Relaxed point defects in Nb4N5 (I4/m)

Each is one defect in a periodic cell, named by the atoms that it adds and removes. Nearby atoms may have rearranged, and its site needn't be the most stable one. Unless it was free, the lattice is the bulk crystal's, which may come from another functional.

One interstitial He atom (HeN40Nb32), relaxed in r2SCAN with the lattice free:
73
Lattice="-6.8855 6.8854 0 6.8859 6.8858 0 6.8857 0.0002 -8.5634" pbc="T T T"
Nb 7.585 1.95 -8.554
Nb 1.932 6.157 -8.554
Nb 11.793 7.605 -8.553
Nb 6.138 11.812 -8.553
N -0.023 6.881 -8.511
N 4.737 0.634 -6.42
Nb 5.37 2.715 -6.435
N 3.419 3.438 -6.427
Nb 1.468 4.161 -6.433
Nb 8.354 4.161 -6.422
N 6.223 4.756 -6.435
Nb 4.142 5.389 -6.42
N 2.101 6.243 -6.421
N 8.987 6.243 -6.434
N 4.737 7.52 -6.435
Nb 2.696 8.373 -6.433
Nb 9.582 8.374 -6.422
N 0.615 9.006 -6.421
N 7.501 9.006 -6.434
Nb 5.371 9.601 -6.42
N 3.419 10.324 -6.428
N 6.224 11.642 -6.42
Nb 4.142 12.275 -6.435
N 2.78 1.318 -4.285
N 5.54 2.799 -4.289
N 1.298 4.078 -4.289
Nb -0.745 4.929 -4.281
Nb 6.138 4.927 -4.301
N 4.057 5.558 -4.285
Nb 1.929 6.16 -4.282
Nb 8.818 6.157 -4.301
N -0.024 6.881 -4.285
N 6.863 6.881 -4.344
Nb -1.977 7.603 -4.28
Nb 4.908 7.605 -4.302
N 2.78 8.203 -4.289
Nb 0.697 8.834 -4.281
Nb 7.586 8.835 -4.301
N 5.539 9.686 -4.285
N 1.3 10.963 -4.286
N 4.059 12.445 -4.289
Nb 2.7 1.488 -2.146
N 0.623 2.141 -2.146
N 3.419 3.439 -2.146
Nb 1.469 4.163 -2.146
N 6.215 4.737 -2.146
N -0.658 4.763 -2.146
Nb -2.743 5.387 -2.146
Nb 4.139 5.391 -2.146
N 2.095 6.247 -2.146
He 6.862 6.882 -2.146
N -2.141 7.515 -2.146
N 4.717 7.529 -2.146
Nb 2.695 8.374 -2.146
N 0.61 8.999 -2.146
Nb -1.516 9.6 -2.146
Nb 5.372 9.604 -2.146
N 3.419 10.323 -2.146
Nb 1.467 11.044 -2.146
N 2.121 13.12 -2.146
N -1.347 2.8 -0.007
N 1.298 4.078 -0.003
Nb -0.745 4.929 -0.011
N -2.827 5.559 -0.002
N 4.057 5.558 -0.007
Nb 1.929 6.16 -0.01
N -0.024 6.881 -0.007
Nb -1.977 7.603 -0.011
N -4.105 8.204 -0.006
N 2.78 8.203 -0.002
Nb 0.697 8.834 -0.011
N -1.346 9.684 -0.002
N 1.3 10.963 -0.006

One interstitial Al atom (AlN40Nb32), relaxed in r2SCAN with the lattice free:
73
Lattice="-6.8681 6.8681 0 6.8681 6.8681 0 0 -6.8681 -8.6217" pbc="T T T"
N 1.287 -2.807 -8.605
N -2.806 -1.299 -8.605
N 2.795 1.285 -8.605
N -1.298 2.793 -8.605
Nb 0.747 -4.877 -8.548
Nb -4.876 -0.76 -8.548
Nb 4.865 0.746 -8.548
Nb -0.758 4.863 -8.548
N -0.641 -2.099 -6.498
N 2.087 -0.642 -6.498
N -2.098 0.628 -6.498
Nb -4.158 1.48 -6.526
N 0.63 2.085 -6.498
Nb 5.376 2.709 -6.526
N -3.44 3.427 -6.469
N 3.429 3.427 -6.469
Nb 1.481 4.145 -6.526
Nb -2.721 5.374 -6.526
Nb 1.481 -2.723 -6.412
Nb -2.721 -1.494 -6.412
N 4.77 0.628 -6.439
Nb 2.71 1.48 -6.412
N -6.239 2.085 -6.439
Nb -1.492 2.709 -6.412
N -0.641 4.769 -6.439
N 2.087 6.226 -6.439
Nb -0.758 -2.005 -4.39
Nb 1.992 -0.76 -4.39
Nb -2.003 0.746 -4.39
Nb 0.747 1.991 -4.39
N -4.073 1.285 -4.333
N 2.802 1.33 -4.29
N -1.342 2.801 -4.29
N 5.57 2.793 -4.333
N -5.537 4.053 -4.29
N 1.287 4.061 -4.333
Nb -0.747 4.915 -4.298
N 4.055 5.524 -4.29
N -2.806 5.569 -4.333
Nb 1.94 6.12 -4.298
N -0.005 6.861 -4.29
Nb -1.951 7.602 -4.298
Nb 0.736 8.807 -4.298
N -0.005 -0.007 -4.181
Al -0.005 -0.007 -2.158
N -1.963 0.602 -2.158
Nb 2.747 1.522 -2.158
N 0.603 1.951 -2.158
Nb -1.534 2.746 -2.158
N -3.44 3.427 -2.158
N 3.429 3.427 -2.158
Nb -5.345 4.108 -2.158
Nb 1.43 4.157 -2.158
N -0.663 4.753 -2.158
N 6.254 4.903 -2.158
Nb 4.11 5.332 -2.158
Nb -2.71 5.425 -2.158
N 2.103 6.203 -2.158
N -4.916 6.252 -2.158
N -2.114 7.519 -2.158
Nb 2.699 8.297 -2.158
N 0.652 8.969 -2.158
Nb -1.441 9.566 -2.158
N -0.005 -0.007 -0.135
N -1.342 2.801 -0.026
Nb -0.747 4.915 -0.018
N 4.055 5.524 -0.026
Nb 1.94 6.12 -0.018
N -0.005 6.861 -0.026
Nb -1.951 7.602 -0.018
N -4.066 8.198 -0.026
Nb 0.736 8.807 -0.018
N 1.331 10.921 -0.026

One interstitial F atom (FN40Nb32), relaxed in r2SCAN with the lattice free:
73
Lattice="-6.9187 6.9048 0.0494 6.9311 6.9173 0.0165 0.0267 6.87 -8.5043" pbc="T T T"
N 1.102 11.051 -8.451
N 4.282 12.715 -8.441
Nb -1.978 14.567 -8.445
N -2.121 7.573 -6.378
Nb 2.767 8.426 -6.375
N 0.656 9.034 -6.385
N 3.505 10.383 -6.39
Nb -5.428 11.09 -6.363
N 6.3 11.686 -6.373
Nb 4.234 12.336 -6.362
N 2.177 13.159 -6.382
Nb 2.753 15.302 -6.385
Nb -1.46 16.536 -6.365
Nb -1.515 9.677 -6.347
N -3.472 10.358 -6.316
Nb 1.542 11.067 -6.348
N -0.643 11.698 -6.344
Nb -2.748 12.312 -6.316
N -4.782 13.182 -6.324
N -2.117 14.457 -6.329
N 0.668 15.965 -6.337
Nb 1.99 6.183 -4.253
N -4.101 8.159 -4.292
Nb 0.773 8.859 -4.297
N -1.234 9.697 -4.274
N 5.617 9.735 -4.251
Nb -0.719 4.94 -4.206
N 0.039 6.896 -4.24
Nb -1.906 7.606 -4.248
N 2.845 8.236 -4.233
N -5.612 11.016 -4.178
N 1.335 11.003 -4.24
Nb -0.701 11.902 -4.242
N -2.782 12.54 -4.152
N 4.12 12.493 -4.248
Nb 1.967 13.085 -4.239
N 0.015 13.84 -4.212
Nb -1.957 14.565 -4.198
Nb 0.748 15.792 -4.168
N -3.357 10.223 -2.552
Nb -2.762 5.423 -2.152
Nb -4.177 8.393 -2.195
Nb -1.447 9.582 -2.166
Nb 1.631 4.136 -2.088
N -0.624 4.797 -2.116
N 2.197 6.232 -2.07
N -2.146 7.549 -2.109
N 4.789 7.566 -2.121
Nb 2.758 8.403 -2.063
N 0.673 9.04 -2.121
N -6.26 9.06 -2.074
Nb 5.418 9.714 -2.111
N 3.448 10.381 -2.113
Nb 1.484 11.101 -2.083
N -0.652 11.661 -2.1
N 2.129 13.181 -2.1
Nb -2.742 12.201 -1.997
F 3.197 4.043 -0.6
N 0.025 0.054 -0.023
Nb 0.745 2.019 0.004
N -1.369 2.87 0.016
Nb -0.832 4.939 0.018
N -2.862 5.627 0.026
Nb -4.938 6.212 0.039
Nb 1.841 6.293 0.022
N -0.08 6.933 0.029
Nb 5.036 7.718 -0.014
N -4.121 8.257 0.009
N 2.836 8.286 0.027
Nb 0.713 8.878 0.019
N -1.313 9.757 0.001
N 1.374 11.017 0.041
Nb -0.654 11.929 0.05

One interstitial O atom (N40Nb32O), relaxed in r2SCAN with the lattice free:
73
Lattice="-6.9359 6.9433 0.0087 6.9053 6.9128 -0.0389 -6.8908 0.034 -8.5171" pbc="T T T"
Nb -7.688 4.984 -8.492
Nb -11.839 6.267 -8.51
Nb -8.892 7.69 -8.479
N -4.086 8.271 -8.535
N -7.08 6.876 -8.126
N -4.729 6.28 -6.45
Nb -4.185 1.545 -6.366
N -6.279 2.163 -6.417
N -3.417 3.489 -6.404
Nb -5.367 4.195 -6.4
N -7.575 4.75 -6.366
N -0.622 4.805 -6.422
Nb -9.665 5.421 -6.379
Nb -2.699 5.458 -6.44
N -2.14 7.579 -6.433
Nb -4.184 8.451 -6.41
N -6.26 9.118 -6.42
Nb -8.399 9.7 -6.409
Nb -1.515 9.667 -6.409
N -3.476 10.4 -6.428
Nb -5.447 11.15 -6.444
N -4.799 13.241 -6.439
N -9.125 7.621 -6.348
Nb 1.947 6.204 -4.371
Nb 0.703 8.908 -4.356
N -1.294 2.827 -4.264
N -5.568 4.159 -4.297
Nb -7.604 5.011 -4.264
Nb -0.727 4.964 -4.253
N -2.803 5.633 -4.286
Nb -4.94 6.248 -4.281
N 0.009 6.932 -4.286
N -6.911 6.967 -4.294
Nb -1.939 7.663 -4.272
N -4.087 8.29 -4.297
N -1.332 9.768 -4.307
N -5.617 11.055 -4.275
N -2.786 12.545 -4.305
N -4.111 1.319 -4.241
Nb -8.874 7.677 -4.249
Nb -6.184 8.92 -4.24
N 2.376 6.075 -2.281
N 0.633 9.361 -2.274
N -3.506 3.4 -2.15
Nb 1.556 4.132 -2.166
Nb -5.366 4.291 -2.165
Nb -2.747 5.417 -2.165
Nb -4.175 8.427 -2.171
Nb -1.467 9.668 -2.171
N -0.601 11.775 -2.18
N -2.188 0.692 -2.134
Nb -1.577 2.832 -2.138
N -0.618 4.787 -2.123
N -4.777 6.348 -2.141
N -2.126 7.59 -2.128
Nb 2.562 8.261 -2.142
N -6.295 9.053 -2.137
N -3.436 10.386 -2.149
Nb -2.674 12.294 -2.141
O 0.89 7.372 -1.419
Nb 1.865 6.246 -0.069
Nb 4.974 7.61 -0.063
Nb 0.68 8.831 -0.058
Nb -0.698 11.9 -0.057
Nb 0.736 1.994 -0.032
N -1.324 2.799 -0.017
N 1.289 4.152 -0.023
N -2.835 5.622 -0.012
N 4.091 5.588 -0.037
N -6.91 6.957 -0.001
N -4.128 8.278 -0.004
N -1.325 9.731 -0.024
N 1.309 11.027 -0.045

One interstitial C atom (CN40Nb32), relaxed in r2SCAN with the lattice free:
73
Lattice="-6.909 6.909 0 6.909 6.909 0 0 -6.9091 -8.5443" pbc="T T T"
N 0 6.907 -7.804
Nb 1.493 -2.707 -6.439
N -0.622 -2.113 -6.429
Nb -2.706 -1.495 -6.439
N 2.111 -0.624 -6.429
N -2.112 0.62 -6.429
N 4.69 0.667 -6.42
Nb -4.156 1.512 -6.42
Nb 2.705 1.491 -6.439
N 0.622 2.11 -6.429
N -6.24 2.217 -6.42
Nb -1.493 2.704 -6.439
Nb 5.395 2.752 -6.42
N -3.455 3.453 -6.439
N 3.454 3.453 -6.439
Nb 1.513 4.154 -6.42
N -0.67 4.688 -6.42
Nb -2.754 5.394 -6.42
N 2.219 6.238 -6.42
Nb -0.722 -1.959 -4.296
Nb 1.957 -0.724 -4.296
Nb -1.958 0.72 -4.296
N -4.1 1.321 -4.301
N 2.809 1.319 -4.294
Nb 0.722 1.956 -4.296
N -1.321 2.807 -4.294
N 5.586 2.807 -4.301
N -5.588 4.098 -4.294
N 1.323 4.098 -4.301
Nb -0.721 4.949 -4.299
N -2.809 5.584 -4.301
N 4.1 5.586 -4.294
Nb 1.958 6.186 -4.299
N 0 6.907 -4.343
Nb -1.959 7.628 -4.299
Nb 0.721 8.866 -4.299
N 0 -0.002 -4.249
N -2.224 0.668 -2.182
Nb 2.751 1.512 -2.172
N 0.669 2.222 -2.182
Nb -1.514 2.749 -2.172
N -3.455 3.453 -2.157
N 3.454 3.453 -2.157
Nb -5.396 4.156 -2.172
Nb 1.493 4.202 -2.161
N 6.239 4.683 -2.182
N -0.622 4.795 -2.165
Nb -2.706 5.414 -2.161
Nb 4.158 5.393 -2.172
N -4.685 6.238 -2.182
N 2.112 6.285 -2.165
N -2.112 7.529 -2.165
Nb 2.705 8.4 -2.161
N 0.622 9.019 -2.165
Nb -1.493 9.613 -2.161
C 0 -0.002 -0.716
Nb 0.71 1.889 -0.025
N -1.297 2.787 -0.023
N 1.326 4.088 -0.026
Nb -0.696 4.939 -0.027
N -2.819 5.581 -0.026
N 4.12 5.61 -0.023
Nb -5.018 6.197 -0.025
Nb 1.968 6.211 -0.027
N 0 6.907 -0.027
Nb -1.969 7.603 -0.027
Nb 5.018 7.617 -0.025
N -4.12 8.204 -0.023
N 2.819 8.234 -0.026
Nb 0.696 8.876 -0.027
N -1.327 9.726 -0.026
N 1.297 11.027 -0.023
Nb -0.71 11.925 -0.025

One interstitial P atom (N40Nb32P), relaxed in r2SCAN with the lattice free:
73
Lattice="-6.8934 6.902 -0.0144 6.8835 6.8921 -0.0112 0.0029 -6.8811 -8.5825" pbc="T T T"
N 6.815 0 -8.59
N -1.318 2.803 -8.595
N 4.766 0.661 -6.576
Nb -2.81 5.377 -6.575
Nb 1.42 -2.69 -6.479
N -0.661 -2.068 -6.52
N 2.081 -0.664 -6.454
Nb -4.11 1.565 -6.487
N -6.277 2.107 -6.489
N 0.659 2.09 -6.473
Nb -1.427 2.685 -6.475
N -3.46 3.453 -6.499
Nb 1.538 4.107 -6.472
N -0.642 4.81 -6.456
N 2.055 6.265 -6.491
Nb -2.7 -1.422 -6.398
N -2.133 0.669 -6.435
Nb 2.702 1.397 -6.428
Nb 5.319 2.801 -6.42
N 3.421 3.444 -6.448
Nb -0.079 6.926 -6.375
Nb -0.783 -2.01 -4.388
N -4.12 1.314 -4.36
N -1.361 2.838 -4.369
N -2.832 5.61 -4.376
Nb 1.94 -0.718 -4.282
N -0.035 -0.031 -4.293
Nb -1.952 0.742 -4.255
N 2.764 1.314 -4.284
Nb 0.67 1.935 -4.321
N 5.531 2.8 -4.284
N -5.616 4.097 -4.329
N 1.268 4.086 -4.332
N 4.052 5.593 -4.262
Nb 1.915 6.148 -4.295
Nb -1.979 7.653 -4.336
Nb 0.69 8.853 -4.294
Nb -0.795 4.955 -4.25
N -0.033 6.894 -4.113
Nb -1.523 2.75 -2.282
Nb 2.668 8.395 -2.258
N 0.603 2.124 -2.18
N -3.493 3.443 -2.213
Nb 1.478 4.156 -2.179
N 6.212 4.748 -2.174
N -0.668 4.763 -2.155
Nb -2.772 5.387 -2.197
N 2.121 6.249 -2.169
N -4.825 6.262 -2.194
N -2.19 7.529 -2.201
N 0.602 9.028 -2.176
Nb 2.694 1.489 -2.125
N 3.421 3.419 -2.149
Nb -5.447 4.179 -2.145
Nb 4.121 5.357 -2.107
Nb -1.499 9.613 -2.114
N -2.199 0.702 -1.982
P 4.623 7.93 -0.252
Nb 0.737 1.84 -0.072
Nb -0.74 4.988 -0.051
Nb -4.895 6.143 -0.11
N -0.026 6.878 -0.061
Nb -2.015 7.621 -0.075
N 2.929 8.186 -0.053
Nb -0.721 11.877 -0.056
N -1.444 2.525 -0.044
N 1.236 4.071 -0.047
N 4.081 5.532 -0.041
N -2.797 5.553 -0.019
Nb 1.989 6.143 -0.038
N -4.072 8.21 -0.018
Nb 0.694 8.835 -0.046
N 1.293 10.955 -0.02
